Relaxed structures: InCr3VTe8

One point defect at a time was put into InCr3VTe8: Cr-on-Te antisite (next to 3 Cr and 1 In); Te vacancy (next to 2 Cr, 1 In and 1 V). The perfect cell has 26 atoms. Its lattice was held, and the atoms relaxed.

InCr3VTe8 (R3m), spin-polarized, relaxed in r2SCAN:
{"group": "R3m", "cell": {"a": 8.119, "c": 19.628}, "sites": [["Cr", "9b", 0.019, 0.5095, 0.1206], ["In", "3a", 0, 0, 0.9962], ["Te", "3a", 0, 0, 0.3739], ["Te", "3a", 0, 0, 0.855], ["Te", "9b", 0.0433, 0.5217, 0.3713], ["Te", "9b", 0.1696, 0.3392, 0.1977], ["V", "3a", 0, 0, 0.6015]]}

InCr3VTe8 (R3m), spin-polarized, relaxed in PBEsol:
{"group": "R3m", "cell": {"a": 7.963, "c": 19.036}, "sites": [["Cr", "9b", 0.0213, 0.5107, 0.1214], ["In", "3a", 0, 0, 0.9987], ["Te", "3a", 0, 0, 0.3716], ["Te", "3a", 0, 0, 0.8546], ["Te", "9b", 0.0024, 0.5012, 0.8647], ["Te", "9b", 0.0498, 0.5249, 0.3715], ["V", "3a", 0, 0, 0.5981]]}

A neutral Cr-on-Te antisite (next to 3 Cr and 1 In) in InCr3VTe8 (R3m), 26-atom cell, spin-polarized, relaxed in r2SCAN:
{"group": "R3m", "cell": {"a": 8.119, "c": 39.256}, "sites": [["Cr", "3a", 0, 0, 0.4147], ["Cr", "9b", 0.1755, 0.3509, 0.8945], ["Cr", "9b", 0.1979, 0.3958, 0.3899], ["In", "3a", 0, 0, 0.0013], ["In", "3a", 0, 0, 0.485], ["Te", "3a", 0, 0, 0.188], ["Te", "3a", 0, 0, 0.6763], ["Te", "3a", 0, 0, 0.9296], ["Te", "9b", 0.0103, 0.5051, 0.934], ["Te", "9b", 0.0192, 0.5096, 0.4339], ["Te", "9b", 0.1811, 0.3622, 0.5211], ["Te", "9b", 0.1908, 0.3816, 0.0231], ["V", "3a", 0, 0, 0.3027], ["V", "3a", 0, 0, 0.809]]}

A neutral Cr-on-Te antisite (next to 3 Cr and 1 In) in InCr3VTe8 (R3m), 26-atom cell, spin-polarized, relaxed in PBEsol:
{"group": "R3m", "cell": {"a": 7.963, "c": 38.072}, "sites": [["Cr", "3a", 0, 0, 0.587], ["Cr", "9b", 0.02, 0.51, 0.4386], ["Cr", "9b", 0.0684, 0.5342, 0.9421], ["In", "3a", 0, 0, 0.5162], ["In", "3a", 0, 0, 0.9977], ["Te", "3a", 0, 0, 0.0713], ["Te", "3a", 0, 0, 0.3247], ["Te", "3a", 0, 0, 0.8133], ["Te", "9b", 0.0343, 0.5171, 0.8126], ["Te", "9b", 0.0543, 0.5271, 0.3093], ["Te", "9b", 0.1681, 0.3362, 0.3989], ["Te", "9b", 0.1686, 0.3372, 0.8989], ["V", "3a", 0, 0, 0.1947], ["V", "3a", 0, 0, 0.6982]]}

A neutral Te vacancy (next to 2 Cr, 1 In and 1 V) in InCr3VTe8 (R3m), 26-atom cell, spin-polarized, relaxed in r2SCAN:
25
Lattice="-8.1189 0 0 4.0594 -7.0311 0 -4.0594 -2.3437 13.0854" pbc="T T T"
In 3.396 -6.648 0.222
Te -1.761 -5.782 0.7
Te 0.068 -2.615 0.7
Te -3.985 -2.387 0.77
Cr -2.018 -3.522 2.321
Cr -0.058 -7.25 2.367
Cr -5.929 -3.356 2.367
Te 0.128 -4.761 3.573
Te -4.021 -4.687 3.801
Te -2.011 -1.205 3.801
Te -5.97 -1.241 3.957
V -3.869 -2.454 5.255
In -8.004 -4.754 6.377
Te 0.06 -7.39 7.258
Te -5.749 -3.388 7.258
Te -2.178 -3.43 7.337
Te -4.024 -7.051 7.379
Cr -5.977 -8.174 8.927
Cr -2.069 -8.18 8.901
Cr -4.028 -4.799 8.927
Te -6.213 -5.788 10.288
Te -4.043 -2.353 10.339
Te -2.172 -5.997 10.515
Te -8.071 -2.152 10.515
V -4.417 -6.825 11.777

A neutral Te vacancy (next to 2 Cr, 1 In and 1 V) in InCr3VTe8 (R3m), 26-atom cell, spin-polarized, relaxed in PBEsol:
25
Lattice="-7.963 0 0 3.9815 -6.8961 0 -3.9815 -2.2987 12.6908" pbc="T T T"
In 3.173 -6.429 0.377
Te -1.691 -5.679 0.638
Te 0.091 -2.592 0.638
Te -3.873 -2.362 0.656
Cr -1.979 -3.455 2.233
Cr -0.079 -7.169 2.29
Cr -5.776 -3.243 2.29
Te 0.163 -4.692 3.383
Te -3.934 -4.636 3.68
Te -1.933 -1.171 3.68
Te -5.938 -1.169 3.879
V -3.85 -2.374 5.04
In 0.093 -4.651 6.163
Te 0.038 -7.268 7.077
Te -3.963 -6.907 7.134
Te -5.631 -3.294 7.077
Te -2.195 -3.33 7.097
Cr -5.861 -8.019 8.688
Cr -2.067 -8.002 8.688
Cr -3.949 -4.707 8.688
Te -6.073 -5.689 10.023
Te -3.982 -2.298 10.082
Te -2.018 -5.793 10.201
Te -7.936 -2.252 10.201
V -4.188 -6.777 11.339
